Relaxed structures from a DFT study of Ge on P's site at the perfect screw dislocation in GaP (F-43m)

They can include metastable forms and reference structures, such as a clean host or a free molecule. Learned potentials proposed many of the starting structures, and made any amorphous part.

The defect in the dipole's cell (Ga288GeP287, charge +1), relaxed in r2SCAN:
576
Lattice="20.4179 -18.8984 1.9269 19.8643 18.8984 -1.9277 0 0 15.4207" pbc="T T T"
Ga 28.944 9.846 -0.935
P 13.308 8.976 -0.72
P 26.706 9.101 -0.726
Ga 13.305 6.617 -0.649
Ga 15.532 9.78 -0.575
Ga 24.447 13.036 -0.571
P 17.797 5.886 -0.486
P 24.488 5.942 -0.543
Ga 20.018 6.695 -0.47
P 20.007 9.056 -0.509
Ga 22.231 9.864 -0.546
P 15.528 12.142 -0.541
P 22.221 12.226 -0.486
Ga 17.748 12.951 -0.454
Ga 17.827 3.528 -0.346
P 17.724 15.312 -0.309
Ga 19.936 16.134 -0.281
Ga 39.139 0.386 0.027
Ga 32.498 0.474 -0.009
P 19.856 18.489 -0.025
Ga 5.557 0.457 0.099
P 24.723 -3.513 0.366
Ga 13.578 -2.841 0.366
Ga 28.944 0.629 0.406
P 5.47 2.802 0.371
Ga 34.617 3.518 0.425
Ga 26.955 -2.71 0.468
P 32.369 2.745 0.613
Ga 7.697 3.548 0.609
Ga 11.349 -6.048 0.743
P 11.395 -3.731 0.663
P 7.699 5.919 0.71
P 29.22 -6.689 0.806
Ga 30.082 6.706 0.873
P 9.938 9.028 0.946
P 30.083 9.064 0.947
Ga 9.931 6.661 1.026
P 9.088 -6.694 1.075
Ga 31.442 -5.928 1.153
P 31.417 -3.535 1.24
P 27.83 6.021 1.173
Ga 12.179 9.769 1.164
Ga 25.587 9.889 1.24
P 12.238 2.675 1.292
Ga 27.83 3.696 1.265
P 14.44 5.851 1.321
P 25.587 12.255 1.311
Ga 16.664 6.652 1.419
Ga 23.365 6.728 1.391
P 16.656 9.014 1.369
P 23.359 9.089 1.366
Ga 18.879 9.821 1.419
Ga 14.401 12.928 1.371
P 4.549 -3.499 1.523
Ga 33.653 -2.817 1.516
Ga 6.763 -2.663 1.453
P 10.301 -0.552 1.503
P 25.642 2.792 1.511
Ga 14.454 3.489 1.466
P 21.144 5.918 1.465
P 18.867 12.182 1.469
Ga 21.088 12.993 1.465
P 18.954 2.741 1.616
Ga 21.167 3.558 1.598
P 21.053 15.351 1.619
Ga 12.442 0.352 1.844
Ga 25.65 0.421 1.81
P 33.532 -0.454 1.871
P 16.831 -0.434 1.944
P 23.456 -0.382 1.886
Ga 2.188 0.42 1.929
Ga 19.036 0.388 1.89
P 6.679 -0.326 2.007
Ga 35.785 0.369 1.958
P 19.214 -16.158 2.206
Ga 21.435 -15.339 2.219
P 21.348 -3.545 2.195
Ga 16.891 -2.789 2.185
Ga 23.564 -2.73 2.233
P 19.153 -6.711 2.347
P 14.677 -3.601 2.313
P 35.728 2.715 2.305
Ga 4.357 3.583 2.31
P 21.411 -12.98 2.351
Ga 16.948 -12.233 2.397
Ga 23.636 -12.176 2.423
P 16.937 -9.873 2.446
Ga 19.163 -9.072 2.396
Ga 14.686 -5.958 2.442
Ga 21.376 -5.905 2.35
P 14.716 -13.024 2.497
P 23.635 -9.812 2.45
P 25.867 -6.645 2.506
P 28.134 -3.49 2.523
Ga 10.195 -2.798 2.5
Ga 25.861 -9.009 2.579
P 8.823 2.88 2.623
Ga 12.46 -9.097 2.655
P 12.463 -6.744 2.669
Ga 28.107 -5.873 2.679
Ga 31.215 3.552 2.677
P 31.22 5.907 2.742
Ga 8.739 0.56 2.898
Ga 28.948 9.866 2.924
Ga 28.889 0.614 2.975
P 11.079 5.863 3.019
P 32.602 -6.772 3.074
Ga 7.961 -5.857 3.063
Ga 11.077 3.492 3.118
Ga 26.704 6.755 3.15
P 13.301 9.004 3.139
P 26.709 9.112 3.142
P 7.984 -3.481 3.223
Ga 30.343 -2.813 3.236
P 28.964 2.932 3.162
Ga 13.308 6.639 3.209
P 24.488 5.946 3.311
P 20.004 9.049 3.346
Ga 15.528 9.792 3.279
Ga 22.228 9.858 3.309
P 15.52 12.156 3.312
Ga 24.443 13.028 3.279
P 34.807 -3.605 3.425
Ga 24.506 3.585 3.432
P 17.791 5.875 3.369
Ga 20.013 6.688 3.384
P 22.218 12.219 3.368
Ga 17.743 12.96 3.403
Ga 3.402 -2.725 3.508
P 15.592 2.699 3.451
P 22.294 2.775 3.541
Ga 17.814 3.514 3.51
P 17.713 15.322 3.549
Ga 37.022 -2.795 3.558
Ga 19.927 16.141 3.579
P 3.257 -0.379 3.837
P 20.167 -0.406 3.831
P 36.964 -0.437 3.818
P 26.832 -0.327 3.753
Ga 15.635 0.354 3.813
Ga 22.361 0.421 3.799
P 19.844 18.496 3.848
P 13.387 -0.459 3.916
Ga 5.44 0.425 3.919
Ga 32.591 0.375 3.935
Ga 39.169 0.389 3.857
P 22.557 -16.125 4.123
P 18.016 -3.578 4.124
Ga 20.228 -2.761 4.095
Ga 18.093 -15.373 4.167
P 24.703 -3.501 4.222
Ga 13.527 -2.807 4.22
P 5.482 2.795 4.227
P 18.067 -13.013 4.304
Ga 20.292 -12.204 4.288
P 20.284 -9.843 4.326
P 22.504 -6.674 4.303
Ga 18.036 -5.937 4.269
Ga 26.917 -2.674 4.299
P 30.463 -0.56 4.262
Ga 34.598 3.51 4.296
P 24.756 -12.957 4.356
Ga 15.819 -9.099 4.391
Ga 22.51 -9.038 4.362
P 15.815 -6.741 4.355
Ga 24.729 -5.868 4.39
Ga 13.596 -12.246 4.473
Ga 26.982 -12.174 4.526
P 13.594 -9.894 4.535
P 26.983 -9.815 4.529
P 11.279 -3.504 4.498
P 32.381 2.696 4.475
Ga 7.687 3.667 4.504
Ga 11.3 -5.897 4.593
P 7.682 5.997 4.578
Ga 29.22 -9.072 4.748
P 29.23 -6.709 4.665
Ga 30.068 6.698 4.732
P 9.941 9.037 4.803
P 30.078 9.058 4.8
P 9.079 -6.666 4.937
Ga 9.936 6.674 4.88
Ga 31.49 -6.064 4.994
P 27.834 5.96 5.045
Ga 12.178 9.775 5.046
P 31.535 -3.741 5.073
Ga 25.575 9.896 5.097
P 12.226 2.627 5.177
Ga 27.824 3.6 5.157
P 14.434 5.832 5.174
Ga 23.359 6.722 5.248
P 16.654 9.011 5.22
P 23.354 9.084 5.221
P 25.572 12.252 5.171
Ga 14.403 12.92 5.24
Ga 6.779 -2.698 5.284
Ga 14.448 3.463 5.33
P 21.14 5.916 5.319
Ga 16.66 6.645 5.274
Ga 18.879 9.82 5.273
P 18.868 12.184 5.322
Ga 21.091 12.996 5.32
P 4.553 -3.512 5.373
Ga 33.715 -2.845 5.376
P 25.613 2.811 5.374
Ga 8.708 0.518 5.517
P 18.952 2.739 5.466
Ga 21.165 3.557 5.451
P 21.057 15.358 5.472
Ga 25.685 0.463 5.643
P 33.782 -0.488 5.721
P 16.828 -0.441 5.738
Ga 19.026 0.384 5.712
P 6.567 -0.374 5.797
P 23.479 -0.368 5.752
Ga 2.187 0.42 5.817
Ga 35.931 0.367 5.806
Ga 12.354 0.316 5.913
Ga 16.883 -2.794 6.025
P 19.223 -16.157 6.058
Ga 21.439 -15.342 6.07
P 14.67 -3.609 6.136
P 21.349 -3.541 6.058
Ga 23.562 -2.718 6.096
P 21.416 -12.983 6.205
P 19.154 -6.709 6.207
Ga 21.376 -5.902 6.209
P 35.756 2.709 6.152
Ga 4.355 3.582 6.151
Ga 16.945 -12.233 6.257
Ga 23.639 -12.178 6.278
P 16.937 -9.873 6.307
P 23.631 -9.818 6.304
Ga 19.162 -9.07 6.255
Ga 14.683 -5.966 6.283
P 28.089 -3.526 6.342
P 14.718 -13.03 6.363
Ga 25.86 -9.032 6.428
P 25.854 -6.668 6.354
P 8.817 2.757 6.412
Ga 12.454 -9.101 6.479
P 12.454 -6.744 6.465
Ga 28.085 -5.892 6.522
Ga 31.176 3.517 6.523
Ga 10.195 -2.892 6.569
P 30.428 -0.575 6.556
P 31.204 5.883 6.592
Ga 28.942 9.851 6.78
Ga 7.941 -5.869 6.931
Ga 30.335 -2.907 6.877
P 10.289 -0.569 6.909
Ga 11.038 3.491 6.948
P 11.065 5.856 6.869
P 32.597 -6.766 6.979
P 28.954 2.785 7.039
Ga 26.694 6.766 6.982
P 13.31 8.971 6.989
P 26.701 9.114 6.989
P 7.945 -3.508 7.109
Ga 13.306 6.613 7.061
Ga 15.531 9.778 7.136
Ga 24.446 13.035 7.141
P 17.798 5.884 7.225
P 24.481 5.947 7.169
Ga 20.019 6.692 7.242
P 20.007 9.053 7.201
Ga 22.232 9.862 7.165
P 15.526 12.142 7.171
P 22.22 12.225 7.225
P 34.809 -3.618 7.313
P 15.619 2.704 7.313
Ga 24.494 3.588 7.306
Ga 17.744 12.953 7.261
Ga 37.017 -2.798 7.428
Ga 3.411 -2.717 7.36
P 22.282 2.776 7.4
Ga 17.829 3.526 7.366
P 17.714 15.315 7.41
Ga 19.928 16.134 7.436
P 26.699 -0.383 7.638
Ga 32.488 0.321 7.553
Ga 22.325 0.42 7.638
P 3.329 -0.369 7.706
P 20.123 -0.405 7.684
P 36.964 -0.443 7.722
Ga 15.798 0.363 7.665
Ga 39.155 0.387 7.741
P 19.84 18.488 7.706
P 13.645 -0.486 7.754
Ga 5.551 0.456 7.814
Ga 20.209 -2.759 7.948
Ga 28.822 0.541 7.888
P 22.554 -16.123 7.983
Ga 18.103 -15.367 8.021
P 17.996 -3.575 7.978
Ga 20.295 -12.205 8.141
Ga 18.023 -5.935 8.124
P 24.699 -3.522 8.077
Ga 13.579 -2.841 8.077
P 5.468 2.801 8.082
Ga 34.582 3.476 8.127
P 18.073 -13.011 8.158
P 24.758 -12.956 8.214
P 20.285 -9.846 8.181
Ga 15.806 -9.098 8.247
Ga 22.509 -9.043 8.217
P 15.799 -6.737 8.212
P 22.5 -6.683 8.158
Ga 24.724 -5.882 8.243
Ga 26.919 -2.71 8.161
Ga 13.577 -12.243 8.326
P 32.361 2.635 8.287
Ga 7.696 3.547 8.319
Ga 26.979 -12.156 8.411
P 13.572 -9.877 8.39
P 26.983 -9.801 8.397
P 11.395 -3.729 8.373
P 7.697 5.916 8.42
P 29.221 -6.692 8.514
Ga 11.35 -6.046 8.455
Ga 29.225 -9.062 8.606
Ga 30.077 6.696 8.583
Ga 9.93 6.657 8.736
P 9.935 9.022 8.655
P 30.082 9.057 8.658
P 9.088 -6.69 8.787
Ga 31.443 -5.932 8.848
P 31.429 -3.543 8.924
P 27.824 6.014 8.88
Ga 12.176 9.761 8.87
P 12.238 2.675 9.003
Ga 27.826 3.686 8.954
P 14.439 5.85 9.033
Ga 25.586 9.89 8.957
P 25.587 12.255 9.025
Ga 16.664 6.65 9.13
Ga 23.364 6.729 9.106
P 16.656 9.012 9.08
P 23.359 9.09 9.079
Ga 18.879 9.819 9.13
Ga 14.393 12.919 9.084
P 4.548 -3.5 9.234
Ga 33.663 -2.817 9.224
Ga 6.762 -2.663 9.165
P 10.302 -0.551 9.213
P 25.63 2.796 9.223
Ga 14.455 3.488 9.177
P 21.144 5.917 9.179
P 18.866 12.18 9.18
Ga 21.087 12.99 9.177
P 18.954 2.739 9.33
Ga 21.167 3.556 9.315
P 21.051 15.349 9.331
P 33.542 -0.462 9.528
Ga 25.579 0.423 9.518
P 23.404 -0.384 9.611
Ga 12.443 0.352 9.555
Ga 19.037 0.387 9.608
Ga 35.771 0.361 9.638
P 16.831 -0.435 9.658
P 6.678 -0.326 9.719
Ga 2.176 0.417 9.652
P 19.221 -16.157 9.918
Ga 21.437 -15.338 9.93
P 21.336 -3.551 9.907
Ga 16.891 -2.791 9.898
Ga 23.548 -2.732 9.942
P 14.677 -3.602 10.024
P 35.723 2.708 10.007
Ga 4.354 3.579 10.022
P 21.413 -12.98 10.062
Ga 16.935 -12.247 10.106
Ga 23.636 -12.178 10.133
Ga 19.156 -9.079 10.107
P 19.147 -6.717 10.057
Ga 21.368 -5.91 10.06
P 14.707 -13.054 10.203
P 16.931 -9.884 10.156
P 23.633 -9.816 10.16
P 25.86 -6.652 10.213
Ga 14.685 -5.96 10.154
P 28.122 -3.504 10.209
Ga 10.196 -2.797 10.21
Ga 25.858 -9.014 10.288
P 8.822 2.88 10.334
Ga 31.215 3.504 10.34
Ga 12.458 -9.101 10.366
P 12.462 -6.747 10.379
Ga 28.098 -5.88 10.382
P 31.221 5.873 10.439
Ga 28.859 0.577 10.463
Ga 8.739 0.56 10.608
Ga 28.948 9.863 10.633
P 11.077 5.862 10.73
P 32.596 -6.782 10.774
Ga 7.961 -5.855 10.774
P 28.967 2.883 10.825
Ga 11.076 3.491 10.829
P 13.297 9.006 10.85
P 7.985 -3.481 10.933
Ga 30.338 -2.825 10.888
Ga 13.307 6.639 10.92
Ga 26.711 6.742 10.86
P 26.712 9.103 10.856
P 24.489 5.948 11.027
Ga 15.527 9.789 10.99
Ga 22.228 9.857 11.021
P 15.516 12.153 11.024
Ga 24.444 13.027 10.991
P 34.788 -3.615 11.144
Ga 24.511 3.588 11.141
P 17.791 5.874 11.081
Ga 20.012 6.687 11.096
P 20.004 9.048 11.056
P 22.22 12.218 11.078
Ga 17.739 12.957 11.114
Ga 3.401 -2.727 11.22
P 15.592 2.699 11.163
Ga 17.814 3.513 11.223
Ga 37.001 -2.799 11.279
P 22.299 2.775 11.26
P 17.706 15.32 11.261
Ga 19.922 16.136 11.29
P 26.833 -0.333 11.418
P 36.894 -0.442 11.547
Ga 15.635 0.354 11.527
Ga 22.36 0.421 11.53
P 13.387 -0.459 11.628
P 3.255 -0.382 11.553
P 20.166 -0.406 11.558
Ga 5.438 0.424 11.633
Ga 32.558 0.363 11.566
Ga 39.126 0.383 11.588
P 19.829 18.492 11.56
P 30.434 -0.57 11.744
P 22.554 -16.127 11.836
P 18.015 -3.58 11.838
Ga 20.228 -2.761 11.81
Ga 18.083 -15.377 11.871
P 24.697 -3.508 11.926
Ga 13.527 -2.808 11.931
P 5.48 2.794 11.939
P 18.063 -13.017 12.013
Ga 20.288 -12.208 11.996
P 20.28 -9.846 12.036
P 22.499 -6.679 12.011
Ga 18.034 -5.939 11.98
Ga 26.909 -2.676 11.978
Ga 34.586 3.504 11.992
P 24.753 -12.962 12.067
Ga 15.816 -9.105 12.1
Ga 22.507 -9.042 12.071
P 15.814 -6.746 12.066
Ga 24.724 -5.874 12.096
Ga 13.589 -12.26 12.173
Ga 26.979 -12.18 12.236
P 13.592 -9.904 12.243
P 26.978 -9.824 12.238
P 11.279 -3.505 12.209
P 32.371 2.682 12.172
Ga 7.686 3.666 12.216
Ga 11.3 -5.898 12.303
P 7.681 5.995 12.29
P 29.219 -6.726 12.368
Ga 30.075 6.687 12.424
Ga 29.214 -9.084 12.457
P 9.938 9.037 12.514
P 30.08 9.05 12.504
P 9.08 -6.668 12.647
Ga 9.935 6.673 12.591
Ga 31.478 -6.086 12.693
P 27.851 5.925 12.748
P 31.501 -3.772 12.754
Ga 27.852 3.551 12.841
Ga 12.175 9.778 12.759
Ga 25.578 9.892 12.806
P 12.225 2.627 12.888
P 14.433 5.833 12.885
P 16.653 9.01 12.931
P 23.355 9.084 12.933
P 25.573 12.249 12.881
Ga 6.782 -2.699 12.993
Ga 14.447 3.464 13.04
P 21.14 5.918 13.032
Ga 16.658 6.645 12.984
Ga 23.361 6.723 12.96
Ga 18.878 9.819 12.982
P 18.869 12.183 13.029
Ga 14.397 12.915 12.952
Ga 21.093 12.995 13.028
P 4.556 -3.513 13.082
Ga 33.671 -2.884 13.095
P 25.632 2.803 13.081
Ga 8.711 0.518 13.226
P 18.954 2.74 13.18
Ga 21.167 3.56 13.163
P 21.063 15.356 13.178
Ga 25.752 0.458 13.342
Ga 19.024 0.385 13.43
P 33.625 -0.517 13.459
P 6.571 -0.374 13.506
P 16.828 -0.441 13.453
P 23.527 -0.365 13.474
Ga 2.179 0.419 13.528
Ga 12.353 0.316 13.624
Ga 35.846 0.36 13.553
Ga 16.883 -2.794 13.737
P 19.209 -16.162 13.767
Ga 21.431 -15.348 13.781
P 14.671 -3.61 13.847
P 21.359 -3.538 13.77
Ga 23.576 -2.716 13.805
P 21.409 -12.989 13.915
P 19.156 -6.709 13.918
Ga 21.38 -5.9 13.919
P 35.732 2.707 13.863
Ga 4.353 3.581 13.861
Ga 16.942 -12.236 13.964
Ga 23.634 -12.184 13.988
P 16.937 -9.875 14.016
P 23.626 -9.825 14.014
Ga 19.162 -9.07 13.965
Ga 14.683 -5.967 13.993
P 28.071 -3.556 14.042
P 14.715 -13.035 14.068
Ga 25.855 -9.042 14.138
P 25.844 -6.681 14.061
Ge 30.445 -0.595 14.131
P 8.818 2.756 14.123
Ga 12.454 -9.104 14.185
P 12.454 -6.747 14.174
Ga 28.076 -5.913 14.227
Ga 31.192 3.545 14.218
Ga 10.195 -2.893 14.279
P 31.213 5.902 14.298
Ga 7.942 -5.87 14.641
Ga 30.319 -2.952 14.587
P 10.289 -0.57 14.62
P 11.064 5.858 14.58
P 32.588 -6.761 14.691
Ga 11.038 3.492 14.659
Ga 26.704 6.749 14.682
P 7.945 -3.509 14.819
P 28.985 2.794 14.772
P 34.796 -3.621 15.025
P 15.617 2.705 15.023
Ga 24.507 3.582 15.009
Ga 37.008 -2.806 15.14
Ga 3.415 -2.717 15.067
P 22.292 2.776 15.108
P 26.853 -0.377 15.339
Ga 22.351 0.421 15.345
P 3.336 -0.369 15.408
P 20.141 -0.401 15.395
P 36.93 -0.449 15.438
Ga 15.794 0.364 15.375
P 13.643 -0.486 15.464
P 22.549 -16.124 15.693
Ga 18.094 -15.375 15.729
P 18.002 -3.571 15.689
Ga 20.217 -2.756 15.658
Ga 18.027 -5.932 15.834
P 18.067 -13.016 15.868
P 24.756 -12.957 15.925
Ga 20.292 -12.208 15.85
P 20.285 -9.846 15.891
Ga 22.511 -9.041 15.928
P 15.803 -6.733 15.921
P 22.507 -6.678 15.869
Ga 13.586 -12.232 16.03
Ga 15.81 -9.093 15.956
Ga 24.735 -5.878 15.954
Ga 26.979 -12.156 16.122
P 13.576 -9.869 16.098
P 26.983 -9.801 16.108
Ga 29.225 -9.06 16.319
